Relaxed structures: MgPSe3 on GaS

In the stack, the two sheets are strained by up to about 3% to share a cell.

The stack (Ga26Mg8P8S26Se24), relaxed in r2SCAN+rVV10:
92
Lattice="12.8341 0 0 -6.4171 11.1147 0 0 0 25.5598" pbc="T T F"
S 7.403 0.285 6.997
S 3.949 1.14 6.995
S 0.495 1.994 6.999
S 9.872 2.849 6.995
S 6.417 3.705 6.995
S 2.963 4.561 6.997
S -0.491 5.413 6.998
S 8.886 6.269 6.997
S 5.431 7.125 6.995
S 1.974 7.983 6.998
S -1.483 8.833 6.998
S -4.937 9.689 6.999
S 4.443 10.546 6.999
Ga 0 0 8.082
Ga 9.374 0.854 8.082
Ga 5.921 1.713 8.081
Ga 2.47 2.57 8.081
Ga -0.989 3.416 8.08
Ga 8.391 4.271 8.081
Ga 4.94 5.131 8.08
Ga 1.484 5.987 8.079
Ga -1.974 6.835 8.079
Ga 7.408 7.691 8.082
Ga 3.952 8.55 8.08
Ga 0.489 9.407 8.08
Ga -2.963 10.262 8.081
Ga 0.001 -0.001 10.517
Ga 9.374 0.853 10.516
Ga 5.921 1.712 10.517
Ga 2.471 2.569 10.515
Ga -0.989 3.415 10.512
Ga 8.392 4.271 10.516
Ga 4.941 5.133 10.515
Ga 1.484 5.986 10.508
Ga -1.976 6.837 10.511
Ga 7.408 7.692 10.517
Ga 3.953 8.551 10.514
Ga 0.489 9.407 10.511
Ga -2.965 10.263 10.515
S 7.4 0.285 11.602
S 3.949 1.14 11.603
S 0.501 1.994 11.597
S 9.876 2.847 11.601
S 6.418 3.706 11.603
S 2.966 4.565 11.593
S -0.489 5.41 11.584
S 8.885 6.265 11.601
S 5.428 7.129 11.602
S 1.969 7.985 11.587
S -1.488 8.829 11.591
S -4.939 9.688 11.603
S 4.441 10.549 11.6
Se 2.487 0.157 15.129
Se 8.906 0.155 15.128
Se -0.773 2.063 15.133
Se 5.651 2.06 15.126
Se 2.414 3.845 15.133
Se 8.833 3.851 15.126
Se -0.724 5.717 15.147
Se 5.696 5.711 15.126
Se -3.972 7.622 15.125
Se 2.447 7.614 15.143
Se -0.785 9.412 15.14
Se 5.63 9.405 15.127
P 0.307 3.873 15.74
P 6.726 3.873 15.736
P -2.899 9.433 15.736
P 3.521 9.432 15.737
Mg 0.318 0.168 16.802
Mg 6.734 0.169 16.802
Mg -2.891 5.725 16.803
Mg 3.526 5.726 16.803
Mg 3.512 2.027 16.886
Mg 9.929 2.028 16.886
Mg 0.304 7.585 16.887
Mg 6.72 7.585 16.885
P 0.308 3.875 17.954
P 6.726 3.875 17.951
P -2.899 9.433 17.953
P 3.519 9.433 17.953
Se 4.594 0.13 18.556
Se 11.012 0.13 18.555
Se 1.341 2.036 18.558
Se 7.759 2.036 18.558
Se -1.799 3.9 18.559
Se 4.619 3.9 18.557
Se 1.386 5.686 18.556
Se 7.803 5.687 18.554
Se -1.868 7.594 18.558
Se 4.551 7.594 18.559
Se -5.007 9.457 18.557
Se 1.411 9.458 18.557
